Relaxed point defects in MgB9N (R-3m)

Each is one defect in a periodic cell, named by the atoms that it adds and removes. Nearby atoms may have rearranged, and its site needn't be the most stable one. Unless it was free, the lattice is the bulk crystal's, which may come from another functional.

One B vacancy (B71Mg8N8, charge +1), relaxed in r2SCAN:
87
Lattice="-5.4778 -3.1626 6.6625 0 6.3252 6.6625 -5.4778 3.1626 -6.6625" pbc="T T T"
B -6.356 2.627 -5.321
B -4.592 2.645 -5.313
B -5.482 4.181 -5.311
B -3.613 2.086 -4.058
B -5.475 5.323 -4.064
B -7.333 2.186 -4.012
Mg -5.535 3.204 -2.733
N -5.471 3.175 -0.646
B -5.47 1.712 -0.31
B -6.752 3.914 -0.311
B -4.184 3.907 -0.321
B -9.499 0.841 0.329
B -4.012 0.843 0.319
B -1.458 0.831 0.317
B -8.214 3.065 0.333
B -2.734 3.067 0.307
B -6.752 5.588 0.313
B -4.187 5.58 0.314
B -5.478 7.8 0.314
B -6.954 0.853 0.354
N -2.736 1.583 0.636
N -5.469 6.321 0.64
N -8.225 1.586 0.686
B -1.846 4.232 1.343
B -8.187 5.778 1.343
B -2.733 5.767 1.347
B -6.356 -0.519 1.362
B -4.583 -0.511 1.353
B -5.464 1.023 1.358
B -9.094 4.242 1.357
B -7.322 4.239 1.352
B -3.615 4.234 1.35
B -7.348 -1.079 2.606
B -5.476 2.164 2.608
B -10.084 3.665 2.6
B -6.349 3.667 2.605
B -4.602 3.668 2.605
B -0.868 3.665 2.606
B -2.739 6.899 2.606
B -3.587 -1.096 2.679
Mg -2.738 1.731 2.703
Mg -5.442 6.308 2.698
B -8.291 6.845 2.661
Mg -8.23 1.592 2.782
Mg -5.444 -0.027 3.927
Mg -2.73 4.745 3.902
Mg -8.276 4.781 3.927
B -2.628 -0.46 3.984
B -5.487 4.167 4.045
B -3.615 7.415 4.045
B -8.214 -0.574 4.05
B -10.085 2.662 4.052
B -6.345 2.66 4.052
B -4.605 2.662 4.057
B -0.864 2.658 4.053
B -2.723 0.538 5.324
B -8.212 0.559 5.301
B -9.099 2.092 5.304
B -7.33 2.09 5.298
B -3.619 2.079 5.307
B -1.846 2.086 5.305
B -5.499 5.305 5.293
B -4.596 6.855 5.292
B -6.313 6.81 5.437
N -5.47 -0.002 6.009
N -8.224 4.737 6.015
N -2.74 4.745 5.983
B -5.472 -1.481 6.347
B -6.754 0.742 6.331
B -4.188 0.737 6.35
B -8.212 3.254 6.337
B -2.729 3.26 6.326
B -9.504 5.477 6.35
B -4.012 5.484 6.331
B -1.45 5.481 6.325
B -6.959 5.472 6.356
B -6.757 2.419 6.965
B -4.185 2.424 6.982
B -5.479 4.639 6.985
N -5.474 3.163 7.295
Mg -5.6 3.095 9.366
B -3.667 4.087 10.645
B -5.475 1.003 10.715
B -7.347 4.241 10.72
B -5.47 2.134 11.969
B -6.356 3.68 11.967
B -4.575 3.67 11.977

One B vacancy (B71Mg8N8, charge +3), relaxed in r2SCAN:
87
Lattice="-5.4778 -3.1626 6.6625 0 6.3252 6.6625 -5.4778 3.1626 -6.6625" pbc="T T T"
B -6.345 2.619 -5.318
B -4.576 2.646 -5.312
B -5.473 4.171 -5.296
B -3.61 2.079 -4.058
B -5.474 5.31 -4.053
B -7.356 2.182 -4.022
Mg -5.5 3.205 -2.718
N -5.47 3.173 -0.618
B -5.46 1.716 -0.299
B -6.742 3.914 -0.297
B -4.179 3.904 -0.32
B -9.485 0.843 0.332
B -4 0.844 0.312
B -1.451 0.841 0.303
B -8.214 3.064 0.348
B -2.728 3.064 0.302
B -6.742 5.588 0.33
B -4.181 5.581 0.306
B -5.465 7.794 0.303
B -6.959 0.848 0.359
N -2.724 1.579 0.611
N -5.456 6.323 0.627
N -8.219 1.589 0.689
B -4.596 -0.519 1.336
B -3.617 4.228 1.347
B -2.729 5.765 1.347
B -6.363 -0.526 1.359
B -5.461 1.018 1.375
B -9.103 4.235 1.361
B -7.32 4.237 1.368
B -1.844 4.225 1.35
B -8.186 5.765 1.361
B -7.349 -1.087 2.603
B -5.477 2.165 2.613
B -10.086 3.655 2.6
B -6.351 3.668 2.621
B -4.6 3.668 2.603
B -0.874 3.657 2.619
B -2.734 6.892 2.609
B -3.614 -1.02 2.668
Mg -2.721 1.801 2.675
Mg -5.329 6.269 2.681
Mg -8.25 1.581 2.778
Mg -5.582 0.054 3.948
Mg -8.3 4.683 3.922
Mg -2.745 4.738 3.916
B -8.211 -0.578 4.048
B -2.652 -0.455 3.999
B -5.486 4.17 4.044
B -3.609 7.416 4.05
B -10.077 2.657 4.052
B -6.344 2.658 4.057
B -4.601 2.667 4.06
B -0.857 2.652 4.069
B -2.708 0.53 5.347
B -8.206 0.555 5.297
B -9.088 2.085 5.298
B -7.321 2.083 5.301
B -3.611 2.087 5.31
B -1.83 2.082 5.317
B -5.492 5.308 5.285
B -4.589 6.857 5.288
B -6.295 6.811 5.464
N -5.465 -0.007 6.033
N -8.215 4.731 6.007
N -2.731 4.742 6
B -6.752 0.736 6.339
B -8.207 3.253 6.338
B -2.709 3.27 6.324
B -9.488 5.467 6.344
B -4.007 5.484 6.327
B -1.438 5.463 6.329
B -5.454 -1.471 6.362
B -4.183 0.73 6.356
B -6.959 5.467 6.355
B -6.758 2.414 6.965
B -4.202 2.419 6.987
B -5.481 4.633 6.972
N -5.472 3.161 7.275
B -2.906 3.774 9.198
Mg -5.702 3.029 9.337
B -3.772 4.223 10.616
B -5.468 0.998 10.715
B -7.349 4.234 10.722
B -5.457 2.132 11.96
B -6.347 3.673 11.953
B -4.542 3.665 11.974

One B vacancy (B71Mg8N8, charge -2, atomic moments summing to 0.6 μB), relaxed in r2SCAN:
87
Lattice="-5.4778 -3.1626 6.6625 0 6.3252 6.6625 -5.4778 3.1626 -6.6625" pbc="T T T"
B -6.39 2.663 -5.328
B -4.609 2.658 -5.315
B -5.486 4.188 -5.319
B -3.62 2.091 -4.055
B -5.485 5.318 -4.057
B -7.298 2.048 -4.04
Mg -5.64 3.027 -2.7
N -5.479 3.17 -0.633
B -5.475 1.684 -0.306
B -6.77 3.912 -0.316
B -4.196 3.911 -0.315
B -9.506 0.842 0.323
B -6.935 0.842 0.333
B -4.018 0.839 0.316
B -1.452 0.844 0.299
B -8.222 3.071 0.325
B -2.742 3.071 0.325
B -6.771 5.59 0.308
B -4.201 5.588 0.333
B -5.488 7.817 0.31
N -2.738 1.586 0.648
N -8.221 1.585 0.679
N -5.487 6.332 0.654
B -4.564 -0.527 1.346
B -9.105 4.242 1.345
B -7.343 4.245 1.347
B -1.853 4.235 1.349
B -8.237 5.789 1.333
B -6.349 -0.512 1.362
B -5.466 1.015 1.362
B -3.625 4.237 1.357
B -2.741 5.771 1.354
B -7.342 -1.073 2.611
B -3.568 -1.101 2.628
B -5.481 2.156 2.612
B -10.085 3.674 2.606
B -6.359 3.671 2.604
B -4.617 3.665 2.599
B -0.87 3.666 2.604
B -8.166 6.88 2.621
B -2.741 6.913 2.6
Mg -2.691 1.343 2.737
Mg -5.76 6.5 2.75
Mg -8.229 1.587 2.78
Mg -5.309 -0.109 3.92
Mg -2.748 4.757 3.864
B -4.608 2.663 4.042
B -0.874 2.659 4.047
B -5.487 4.174 4.039
Mg -8.175 4.95 3.958
B -3.616 7.41 4.041
B -8.219 -0.575 4.056
B -2.687 -0.625 4.074
B -10.089 2.664 4.051
B -6.35 2.663 4.054
B -2.74 0.542 5.295
B -8.223 0.562 5.311
B -9.11 2.098 5.313
B -7.338 2.098 5.307
B -3.626 2.089 5.295
B -1.86 2.09 5.298
B -5.487 5.306 5.302
B -4.597 6.843 5.301
B -6.34 6.827 5.374
N -5.481 0.004 5.998
N -8.221 4.745 6.028
N -2.739 4.747 5.969
B -5.473 -1.482 6.332
B -6.766 0.748 6.332
B -4.193 0.743 6.334
B -8.221 3.261 6.344
B -2.742 3.26 6.322
B -9.508 5.493 6.347
B -4.018 5.487 6.326
B -1.454 5.495 6.323
B -6.935 5.488 6.356
B -6.767 2.424 6.984
B -4.196 2.417 6.962
B -5.476 4.646 6.979
N -5.48 3.163 7.309
Mg -5.236 3.238 9.396
B -5.476 1.011 10.709
B -7.34 4.246 10.702
B -3.521 4.215 10.742
B -5.476 2.147 11.963
B -6.356 3.679 11.956
B -4.574 3.682 11.956

One N vacancy (B72Mg8N7, charge -1), loosely relaxed in r2SCAN:
87
Lattice="-5.4778 -3.1626 6.6625 0 6.3252 6.6625 -5.4778 3.1626 -6.6625" pbc="T T T"
B -6.364 2.684 -5.31
B -4.595 2.682 -5.315
B -5.48 4.214 -5.31
B -7.326 2.077 -4.064
B -3.632 2.079 -4.064
B -5.476 5.336 -4.052
Mg -5.48 2.968 -2.185
B -8.078 3.704 -1.337
B -2.881 3.717 -1.341
B -5.496 1.557 -0.396
B -6.448 4.046 -0.277
B -4.467 4.068 -0.268
B -6.916 0.805 0.293
B -4.047 0.814 0.282
B -9.496 0.865 0.312
B -1.468 0.865 0.315
B -8.145 3.059 0.322
B -2.832 3.069 0.319
B -6.745 5.665 0.344
B -4.194 5.677 0.348
B -5.483 7.864 0.325
N -8.191 1.578 0.644
N -2.776 1.585 0.638
N -5.475 6.409 0.699
B -5.483 1.025 1.294
B -9.053 4.212 1.329
B -7.266 4.249 1.342
B -1.895 4.218 1.323
B -3.68 4.263 1.348
B -8.207 5.781 1.339
B -2.733 5.788 1.343
B -6.366 -0.525 1.359
B -4.593 -0.517 1.354
B -7.361 -1.063 2.624
B -3.596 -1.055 2.624
B -5.476 2.141 2.573
B -10.077 3.687 2.577
B -6.339 3.663 2.633
B -4.613 3.662 2.63
B -0.878 3.681 2.576
B -8.232 6.911 2.587
B -2.727 6.912 2.598
Mg -8.313 1.527 2.73
Mg -2.659 1.519 2.728
Mg -5.484 6.286 2.773
Mg -5.469 0.049 3.892
Mg -8.204 4.74 3.905
Mg -2.735 4.727 3.907
B -6.364 2.598 4.032
B -4.581 2.604 4.032
B -10.093 2.716 4.042
B -0.856 2.706 4.042
B -7.34 7.343 4.022
B -3.623 7.355 4.03
B -8.291 -0.587 4.065
B -2.67 -0.595 4.066
B -5.478 4.095 4.09
B -9.168 2.135 5.325
B -7.391 2.066 5.287
B -3.557 2.055 5.289
B -1.778 2.118 5.321
B -5.479 5.217 5.326
B -6.364 6.752 5.296
B -4.604 6.75 5.287
N -5.48 0.019 5.986
N -8.228 4.747 5.997
N -2.729 4.74 5.997
B -5.479 -1.463 6.337
B -6.81 0.737 6.324
B -4.15 0.73 6.334
B -8.22 3.277 6.343
B -2.724 3.266 6.341
B -6.936 5.446 6.346
B -4.026 5.446 6.34
B -9.505 5.511 6.333
B -1.456 5.509 6.337
B -6.782 2.41 6.962
B -4.165 2.399 6.966
B -5.478 4.609 6.995
N -5.47 3.115 7.31
Mg -5.478 3.205 9.401
B -5.48 1.057 10.68
B -7.362 4.264 10.727
B -3.599 4.257 10.721
B -5.481 2.169 11.961
B -6.369 3.699 11.97
B -4.595 3.697 11.965

One N vacancy (B72Mg8N7, charge -3), relaxed in r2SCAN:
87
Lattice="-5.4778 -3.1626 6.6625 0 6.3252 6.6625 -5.4778 3.1626 -6.6625" pbc="T T T"
B -6.34 2.685 -5.272
B -4.543 2.74 -5.28
B -5.49 4.245 -5.294
B -7.314 2.108 -3.999
B -3.583 2.124 -4.032
B -5.54 5.352 -4.028
Mg -5.63 3.169 -2.122
N -6.448 2.38 -0.359
B -4.181 3.952 -0.441
B -5.279 1.534 -0.34
B -7.02 3.707 -0.165
B -6.715 0.913 0.149
B -3.919 0.789 0.303
B -1.436 0.852 0.319
B -2.772 3.097 0.281
B -6.796 5.489 0.349
B -4.205 5.583 0.264
B -9.502 1.056 0.355
B -8.569 3.019 0.404
B -5.461 7.831 0.352
N -2.704 1.596 0.632
N -5.508 6.308 0.646
B -6.367 -0.447 1.318
B -5.347 0.956 1.344
B -3.683 4.238 1.278
B -2.771 5.787 1.322
B -4.553 -0.553 1.361
B -7.495 4.156 1.435
B -1.909 4.246 1.355
B -8.263 5.743 1.383
Mg -8.22 1.529 2.517
B -4.655 3.659 2.545
B -7.309 -1.056 2.581
B -3.599 -1.071 2.635
B -5.413 2.106 2.569
B -10.22 3.737 2.649
B -6.411 3.651 2.632
B -8.165 6.872 2.628
B -2.716 6.932 2.564
Mg -2.842 1.458 2.726
B -0.984 3.671 2.678
Mg -5.608 6.235 2.739
Mg -5.301 0.109 3.912
Mg -8.037 4.833 3.927
Mg -2.865 4.75 3.915
B -8.166 -0.561 4.045
B -6.318 2.617 4.034
B -4.585 2.606 3.992
B -10.092 2.692 4.028
B -5.494 4.138 4.009
B -7.276 7.3 4.018
B -3.535 7.388 4.019
B -2.836 -0.535 4.055
B -0.901 2.614 4.113
B -6.233 6.686 5.197
B -4.485 6.762 5.248
B -8.2 0.599 5.282
B -9.074 2.138 5.265
B -7.304 2.123 5.296
B -3.669 2.095 5.318
B -5.413 5.214 5.277
B -2.902 0.525 5.364
B -1.885 1.971 5.365
N -5.56 0.029 5.995
N -2.68 4.69 6.022
N -8.194 4.79 6.012
B -5.509 -1.446 6.343
B -6.809 0.777 6.34
B -8.213 3.293 6.322
B -3.974 5.43 6.342
B -6.899 5.511 6.319
B -4.339 0.806 6.372
B -2.74 3.206 6.365
B -1.421 5.494 6.366
B -9.46 5.556 6.37
B -6.786 2.444 6.986
B -4.239 2.467 6.991
B -5.458 4.661 6.97
N -5.515 3.199 7.351
B -3.791 1.118 8.061
Mg -5.381 3.186 9.439
B -3.552 4.228 10.738
B -7.281 4.26 10.677
B -5.529 1.006 10.783
B -5.444 2.165 12.017
B -6.336 3.686 11.973
B -4.555 3.719 12.001

One N vacancy (B72Mg8N7, charge -2, atomic moments summing to 0.4 μB), relaxed in r2SCAN:
87
Lattice="-5.4778 -3.1626 6.6625 0 6.3252 6.6625 -5.4778 3.1626 -6.6625" pbc="T T T"
B -6.337 2.687 -5.277
B -4.543 2.739 -5.282
B -5.487 4.245 -5.296
B -7.326 2.104 -4.023
B -3.588 2.126 -4.03
B -5.538 5.348 -4.027
Mg -5.58 3.209 -2.108
N -6.444 2.39 -0.371
B -4.172 3.951 -0.425
B -5.268 1.551 -0.343
B -7.016 3.712 -0.166
B -6.712 0.921 0.143
B -3.914 0.796 0.309
B -1.436 0.852 0.32
B -9.502 1.054 0.346
B -2.768 3.096 0.287
B -4.205 5.585 0.27
B -8.57 3.005 0.402
B -6.791 5.49 0.357
B -5.463 7.83 0.354
N -2.698 1.597 0.642
N -5.506 6.31 0.655
B -6.375 -0.438 1.315
B -5.351 0.964 1.337
B -3.678 4.241 1.283
B -2.768 5.789 1.325
B -4.554 -0.547 1.358
B -7.494 4.151 1.433
B -1.905 4.247 1.359
B -8.261 5.739 1.379
Mg -8.295 1.513 2.53
B -4.648 3.666 2.55
B -3.6 -1.1 2.626
B -7.316 -1.049 2.579
B -5.433 2.124 2.56
B -6.406 3.617 2.622
B -10.215 3.729 2.647
B -8.187 6.88 2.622
B -2.714 6.936 2.563
Mg -2.776 1.496 2.738
B -0.977 3.671 2.679
Mg -5.54 6.292 2.75
Mg -5.371 0.076 3.9
Mg -8.112 4.768 3.911
Mg -2.843 4.767 3.92
B -8.171 -0.56 4.049
B -6.319 2.616 4.04
B -4.587 2.621 3.996
B -10.091 2.687 4.033
B -5.477 4.127 4.015
B -7.289 7.355 4.032
B -3.534 7.389 4.021
B -2.794 -0.581 4.071
B -0.896 2.613 4.117
B -6.232 6.699 5.203
B -8.199 0.599 5.287
B -9.072 2.136 5.271
B -7.304 2.123 5.301
B -3.666 2.09 5.314
B -5.414 5.219 5.276
B -4.483 6.767 5.25
B -2.897 0.518 5.362
B -1.879 1.965 5.367
N -5.56 0.026 5.988
N -2.68 4.689 6.022
N -8.196 4.791 6.003
B -5.509 -1.446 6.339
B -6.805 0.775 6.342
B -8.21 3.296 6.323
B -3.968 5.437 6.338
B -6.903 5.513 6.308
B -4.338 0.797 6.365
B -2.733 3.205 6.361
B -1.424 5.493 6.367
B -9.459 5.556 6.368
B -6.785 2.443 6.988
B -4.243 2.462 6.989
B -5.466 4.663 6.973
N -5.516 3.199 7.347
B -3.789 1.109 8.055
Mg -5.424 3.158 9.431
B -3.567 4.217 10.733
B -7.283 4.261 10.676
B -5.527 1.002 10.785
B -5.449 2.161 12.017
B -6.34 3.682 11.972
B -4.562 3.713 11.998

One interstitial Mg atom (B72Mg9N8, charge +1, atomic moments summing to 0.5 μB), loosely relaxed in r2SCAN:
89
Lattice="-5.4778 -3.1626 6.6625 0 6.3252 6.6625 -5.4778 3.1626 -6.6625" pbc="T T T"
B -6.36 2.652 -5.305
B -4.587 2.653 -5.309
B -5.473 4.189 -5.31
B -3.598 2.078 -4.061
B -5.476 5.331 -4.063
B -7.346 2.082 -4.048
Mg -5.457 3.173 -2.914
N -5.482 3.16 -0.83
B -5.47 1.609 -0.466
B -6.821 3.944 -0.47
B -4.152 3.925 -0.426
B -9.494 0.843 0.324
B -6.928 0.835 0.317
B -4.005 0.823 0.294
B -1.451 0.836 0.323
B -8.218 3.069 0.315
B -2.734 3.055 0.314
B -6.766 5.605 0.293
B -4.199 5.589 0.314
B -5.478 7.811 0.323
N -2.74 1.576 0.646
N -5.482 6.324 0.647
N -8.202 1.588 0.664
Mg -5.576 3.107 1.051
B -4.573 -0.533 1.34
B -1.857 4.228 1.347
B -8.224 5.793 1.339
B -2.744 5.765 1.347
B -6.352 -0.518 1.361
B -5.441 0.967 1.385
B -9.101 4.244 1.361
B -3.617 4.235 1.382
B -7.36 4.291 1.386
B -7.337 -1.082 2.607
B -3.602 -1.076 2.599
B -10.083 3.673 2.607
B -0.871 3.667 2.597
B -8.21 6.905 2.597
B -2.737 6.899 2.595
B -4.596 3.672 2.747
Mg -2.818 1.505 2.757
Mg -8.177 1.603 2.78
B -5.343 1.981 2.791
B -6.436 3.871 2.796
Mg -5.583 6.292 2.758
Mg -2.671 4.782 3.932
B -8.211 -0.585 4.05
Mg -5.402 -0.115 3.967
B -10.088 2.667 4.048
B -0.882 2.67 4.036
Mg -8.28 4.866 3.967
B -3.606 7.386 4.036
B -2.756 -0.579 4.053
B -4.616 2.634 4.145
B -6.361 2.651 4.066
B -5.504 4.17 4.148
B -7.355 7.387 4.051
B -8.188 0.558 5.294
B -2.786 0.567 5.291
B -9.087 2.114 5.294
B -7.324 2.095 5.313
B -3.642 2.106 5.35
B -1.891 2.124 5.274
B -6.377 6.791 5.293
B -4.582 6.787 5.276
B -5.474 5.279 5.351
N -5.475 0.002 6.034
N -8.213 4.743 6.034
N -2.735 4.745 6.006
B -6.756 0.746 6.343
B -8.211 3.261 6.343
B -2.748 3.272 6.341
B -4.018 5.47 6.341
B -1.454 5.484 6.349
B -5.472 -1.482 6.352
B -4.202 0.747 6.362
B -9.496 5.488 6.352
B -6.931 5.474 6.362
B -6.764 2.419 6.982
B -4.197 2.427 6.998
B -5.475 4.637 6.998
N -5.484 3.158 7.333
Mg -5.487 3.156 9.407
B -5.478 1.01 10.714
B -7.341 4.236 10.712
B -3.614 4.236 10.705
B -5.475 2.139 11.976
B -6.361 3.673 11.976
B -4.59 3.673 11.972

One interstitial B atom (B73Mg8N8, charge -3, atomic moments summing to 1 μB), loosely relaxed in r2SCAN:
89
Lattice="-5.4778 -3.1626 6.6625 0 6.3252 6.6625 -5.4778 3.1626 -6.6625" pbc="T T T"
B -6.363 2.657 -5.321
B -4.595 2.653 -5.343
B -5.483 4.192 -5.345
B -7.364 2.093 -4.067
B -3.634 2.087 -4.055
B -5.476 5.305 -4.057
Mg -5.458 3.137 -2.726
N -5.474 3.168 -0.645
B -5.494 1.679 -0.303
B -6.764 3.913 -0.324
B -4.181 3.911 -0.313
B -9.53 0.835 0.218
B -6.972 0.841 0.254
B -4.042 0.846 0.329
B -1.463 0.845 0.307
B -8.224 3.064 0.274
B -2.738 3.072 0.326
B -6.753 5.589 0.325
B -4.168 5.589 0.307
B -5.476 7.808 0.308
N -8.265 1.571 0.449
N -2.746 1.58 0.66
N -5.461 6.328 0.655
B -6.391 -0.529 1.336
B -4.619 -0.512 1.346
B -1.842 4.24 1.345
B -2.719 5.775 1.332
B -5.563 1.049 1.403
B -9.085 4.22 1.351
B -7.311 4.233 1.361
B -3.6 4.256 1.365
B -8.204 5.773 1.351
Mg -8.652 1.313 2.528
B -6.664 2.027 2.541
B -7.384 -1.116 2.582
B -3.633 -1.077 2.601
B -10.089 3.657 2.604
B -6.312 3.724 2.627
B -0.876 3.695 2.609
B -8.199 6.89 2.608
B -2.738 6.864 2.605
B -4.498 3.773 2.693
Mg -2.816 1.521 2.787
B -5.047 2.019 2.795
Mg -5.545 6.172 2.75
Mg -5.681 0.14 3.872
Mg -8.106 4.662 3.863
Mg -2.737 4.768 3.908
B -8.255 -0.592 4.048
B -2.76 -0.568 4.045
B -10.083 2.636 4.041
B -0.869 2.66 4.045
B -5.459 4.249 4.029
B -7.35 7.388 4.038
B -3.628 7.381 4.04
B -6.251 2.609 4.055
B -4.468 2.809 4.139
B -8.213 0.55 5.304
B -2.736 0.587 5.291
B -9.079 2.088 5.288
B -7.285 2.091 5.313
B -1.832 2.111 5.318
B -3.58 2.151 5.348
B -5.477 5.318 5.301
B -6.365 6.839 5.294
B -4.596 6.842 5.315
N -5.47 0.007 5.979
N -8.223 4.745 5.968
N -2.746 4.753 6.019
B -5.501 -1.485 6.295
B -6.762 0.74 6.338
B -4.182 0.757 6.321
B -8.199 3.257 6.32
B -9.521 5.476 6.295
B -6.938 5.488 6.318
B -4.041 5.492 6.34
B -1.464 5.489 6.338
B -2.719 3.272 6.364
B -6.752 2.42 6.977
B -4.173 2.426 6.997
B -5.48 4.653 6.975
N -5.466 3.165 7.32
Mg -5.595 3.112 9.412
B -5.508 1.01 10.698
B -7.369 4.201 10.691
B -3.626 4.247 10.689
B -6.392 3.666 11.95
B -4.636 3.655 11.911
B -5.502 2.127 11.952

One interstitial B atom (B73Mg8N8, charge -2, atomic moments summing to 0.4 μB), loosely relaxed in r2SCAN:
89
Lattice="-5.4778 -3.1626 6.6625 0 6.3252 6.6625 -5.4778 3.1626 -6.6625" pbc="T T T"
B -6.362 2.656 -5.322
B -4.595 2.651 -5.344
B -5.48 4.189 -5.346
B -7.354 2.09 -4.064
B -3.631 2.087 -4.059
B -5.479 5.301 -4.057
Mg -5.439 3.154 -2.716
N -5.472 3.166 -0.635
B -5.483 1.682 -0.3
B -6.762 3.906 -0.31
B -4.179 3.909 -0.313
B -9.528 0.831 0.212
B -6.967 0.841 0.267
B -4.031 0.843 0.328
B -1.46 0.845 0.305
B -8.228 3.058 0.272
B -2.732 3.068 0.317
B -6.755 5.586 0.333
B -4.175 5.586 0.307
B -5.477 7.804 0.309
N -8.265 1.565 0.441
N -2.741 1.579 0.659
N -5.466 6.326 0.66
B -6.386 -0.532 1.338
B -4.606 -0.529 1.341
B -9.103 4.225 1.346
B -1.845 4.234 1.342
B -8.222 5.778 1.342
B -2.728 5.768 1.336
B -5.529 1.021 1.398
B -7.341 4.24 1.376
B -3.605 4.245 1.36
Mg -8.662 1.315 2.496
B -6.695 2.162 2.531
B -7.378 -1.113 2.586
B -3.622 -1.086 2.597
B -10.097 3.654 2.598
B -0.881 3.685 2.607
B -8.206 6.896 2.601
B -2.74 6.864 2.606
B -4.509 3.729 2.688
B -6.373 3.847 2.716
Mg -2.786 1.487 2.773
B -5.085 1.982 2.791
Mg -5.561 6.23 2.752
Mg -5.643 0.065 3.885
Mg -8.226 4.719 3.879
Mg -2.673 4.766 3.911
B -8.25 -0.587 4.045
B -2.749 -0.579 4.049
B -10.086 2.633 4.04
B -0.872 2.654 4.047
B -5.444 4.247 4.043
B -7.35 7.392 4.043
B -3.63 7.385 4.039
B -6.233 2.672 4.075
B -4.427 2.751 4.088
B -8.207 0.555 5.299
B -2.729 0.579 5.296
B -9.08 2.092 5.288
B -7.288 2.099 5.308
B -3.567 2.132 5.337
B -1.823 2.1 5.324
B -5.465 5.328 5.306
B -6.359 6.842 5.3
B -4.588 6.844 5.316
N -5.47 0.003 5.979
N -8.219 4.746 5.976
N -2.741 4.749 6.013
B -5.498 -1.488 6.297
B -6.759 0.741 6.333
B -4.184 0.751 6.319
B -8.206 3.258 6.323
B -9.52 5.472 6.301
B -6.935 5.487 6.321
B -4.031 5.489 6.336
B -1.462 5.486 6.337
B -2.722 3.268 6.356
B -6.756 2.42 6.973
B -4.18 2.424 6.983
B -5.481 4.647 6.97
N -5.47 3.163 7.309
Mg -5.604 3.107 9.398
B -5.509 1.007 10.694
B -7.371 4.201 10.694
B -3.627 4.242 10.688
B -4.635 3.65 11.911
B -6.39 3.664 11.949
B -5.5 2.123 11.951

One interstitial N atom (B72Mg8N9, charge +1), loosely relaxed in r2SCAN:
89
Lattice="-5.4778 -3.1626 6.6625 0 6.3252 6.6625 -5.4778 3.1626 -6.6625" pbc="T T T"
B -6.356 2.655 -5.313
B -4.587 2.657 -5.319
B -5.469 4.187 -5.318
B -7.341 2.086 -4.063
B -3.605 2.092 -4.051
B -5.469 5.32 -4.053
Mg -5.539 3.129 -2.693
N -5.481 3.16 -0.613
B -5.474 1.678 -0.292
B -6.761 3.908 -0.293
B -4.198 3.901 -0.311
B -9.497 0.842 0.273
B -6.932 0.829 0.313
B -3.999 0.817 0.316
B -1.452 0.838 0.32
B -8.224 3.068 0.312
B -2.741 3.054 0.33
B -6.769 5.616 0.316
B -4.202 5.587 0.332
B -5.477 7.81 0.319
N -8.221 1.578 0.568
N -2.734 1.571 0.664
N -5.484 6.333 0.665
B -4.567 -0.575 1.304
B -6.358 -0.542 1.334
B -9.125 4.251 1.333
B -8.258 5.82 1.304
B -5.422 0.916 1.353
B -3.635 4.226 1.371
B -1.862 4.216 1.374
B -7.393 4.333 1.354
B -2.756 5.766 1.374
B -7.343 -1.094 2.596
B -3.599 -1.087 2.584
Mg -8.537 1.396 2.588
B -0.878 3.649 2.621
B -10.096 3.675 2.596
B -8.217 6.913 2.583
B -2.756 6.903 2.619
B -5.419 1.953 2.672
B -4.495 3.73 2.711
B -6.495 3.815 2.672
Mg -2.704 1.583 2.752
N -6.8 2.397 2.764
Mg -5.456 6.353 2.751
Mg -2.646 4.796 3.913
B -2.738 -0.576 4.047
Mg -5.456 -0.225 3.959
B -4.549 2.657 4.003
B -5.449 4.215 4.004
Mg -8.403 4.875 3.959
B -7.345 7.403 4.045
B -8.205 -0.571 4.062
B -10.073 2.666 4.06
B -0.851 2.65 4.067
B -3.607 7.424 4.067
B -6.304 2.685 4.23
B -8.209 0.56 5.32
B -2.733 0.557 5.308
B -9.096 2.098 5.321
B -3.596 2.082 5.277
B -1.832 2.093 5.314
B -5.474 5.331 5.277
B -6.361 6.841 5.309
B -4.581 6.854 5.314
B -7.326 2.095 5.389
N -5.479 0.001 6.014
N -8.216 4.741 6.013
N -2.73 4.748 5.971
B -5.477 -1.482 6.339
B -4.195 0.743 6.326
B -2.742 3.276 6.299
B -9.499 5.484 6.338
B -6.932 5.482 6.326
B -4.011 5.474 6.298
B -1.453 5.486 6.336
B -6.765 0.734 6.363
B -8.223 3.262 6.364
B -4.215 2.425 6.942
B -5.485 4.624 6.941
B -6.78 2.409 7.019
N -5.491 3.154 7.293
Mg -5.491 3.155 9.358
B -5.478 1.002 10.715
B -7.348 4.241 10.714
B -3.61 4.24 10.697
B -4.603 3.667 11.949
B -5.479 2.136 11.967
B -6.366 3.674 11.968
